Relaxed crystal structures

Be3AlN3 (P63/mmc), relaxed in HSE06:
{"group": "P6_3/mmc", "cell": {"a": 2.832, "c": 14.4}, "sites": [["Al", "2a", 0, 0, 0], ["Be", "4f", "1/3", "2/3", 0.1342], ["Be", "2d", "1/3", "2/3", 0.75], ["N", "4f", "1/3", "2/3", 0.5823], ["N", "2c", "1/3", "2/3", 0.25]]}

GaAl4N5 (I-4m2), relaxed in HSE06:
{"group": "I-4m2", "cell": {"a": 3.107, "c": 21.929}, "sites": [["Ga", "2a", 0, 0, 0], ["Al", "4e", 0, 0, 0.2006], ["Al", "4e", 0, 0, 0.3981], ["N", "4f", 0, 0.5, 0.053], ["N", "4f", 0, 0.5, 0.8488], ["N", "2c", 0, 0.5, 0.25]]}

AlBN2 (I-42d), relaxed in HSE06:
{"group": "I-42d", "cell": {"a": 4.07, "c": 7.623}, "sites": [["Al", "4a", 0, 0, 0], ["B", "4b", 0, 0, 0.5], ["N", "8d", 0.3053, 0.25, 0.125]]}

GaAl4N5 (R3m), relaxed in HSE06:
{"group": "R3m", "cell": {"a": 3.106, "c": 38.044}, "sites": [["Ga", "3a", 0, 0, 0], ["Al", "3a", 0, 0, 0.1997], ["Al", "3a", 0, 0, 0.4008], ["Al", "3a", 0, 0, 0.5991], ["Al", "3a", 0, 0, 0.8002], ["N", "3a", 0, 0, 0.0514], ["N", "3a", 0, 0, 0.2494], ["N", "3a", 0, 0, 0.4505], ["N", "3a", 0, 0, 0.6485], ["N", "3a", 0, 0, 0.85]]}

GaAl4N5 (P3m1), relaxed in HSE06:
{"group": "P3m1", "cell": {"a": 3.122, "c": 25.061}, "sites": [["Ga", "1a", 0, 0, 0], ["Ga", "1b", "1/3", "2/3", 0.1042], ["Al", "1a", 0, 0, 0.2057], ["Al", "1b", "1/3", "2/3", 0.3046], ["Al", "1a", 0, 0, 0.4036], ["Al", "1b", "1/3", "2/3", 0.5025], ["Al", "1a", 0, 0, 0.6014], ["Al", "1b", "1/3", "2/3", 0.7003], ["Al", "1a", 0, 0, 0.7992], ["Al", "1b", "1/3", "2/3", 0.8981], ["N", "1a", 0, 0, 0.0782], ["N", "1b", "1/3", "2/3", 0.1827], ["N", "1a", 0, 0, 0.2814], ["N", "1b", "1/3", "2/3", 0.3803], ["N", "1a", 0, 0, 0.4792], ["N", "1b", "1/3", "2/3", 0.5781], ["N", "1a", 0, 0, 0.6771], ["N", "1b", "1/3", "2/3", 0.776], ["N", "1a", 0, 0, 0.8749], ["N", "1b", "1/3", "2/3", 0.9738]]}

ScAl4N5 (R3m), relaxed in HSE06:
{"group": "R3m", "cell": {"a": 3.148, "c": 38.991}, "sites": [["Sc", "3a", 0, 0, 0], ["Al", "3a", 0, 0, 0.199], ["Al", "3a", 0, 0, 0.404], ["Al", "3a", 0, 0, 0.5966], ["Al", "3a", 0, 0, 0.8015], ["N", "3a", 0, 0, 0.0547], ["N", "3a", 0, 0, 0.2476], ["N", "3a", 0, 0, 0.4526], ["N", "3a", 0, 0, 0.6449], ["N", "3a", 0, 0, 0.8501]]}

GaAl4N5 (R3m), relaxed in HSE06:
{"group": "R3m", "cell": {"a": 3.106, "c": 76.084}, "sites": [["Ga", "3a", 0, 0, 0], ["Ga", "3a", 0, 0, 0.7012], ["Al", "3a", 0, 0, 0.1013], ["Al", "3a", 0, 0, 0.2005], ["Al", "3a", 0, 0, 0.2996], ["Al", "3a", 0, 0, 0.4016], ["Al", "3a", 0, 0, 0.5007], ["Al", "3a", 0, 0, 0.5999], ["Al", "3a", 0, 0, 0.801], ["Al", "3a", 0, 0, 0.9002], ["N", "3a", 0, 0, 0.0255], ["N", "3a", 0, 0, 0.7269], ["N", "3a", 0, 0, 0.1262], ["N", "3a", 0, 0, 0.2253], ["N", "3a", 0, 0, 0.3243], ["N", "3a", 0, 0, 0.4264], ["N", "3a", 0, 0, 0.5256], ["N", "3a", 0, 0, 0.6248], ["N", "3a", 0, 0, 0.8259], ["N", "3a", 0, 0, 0.925]]}
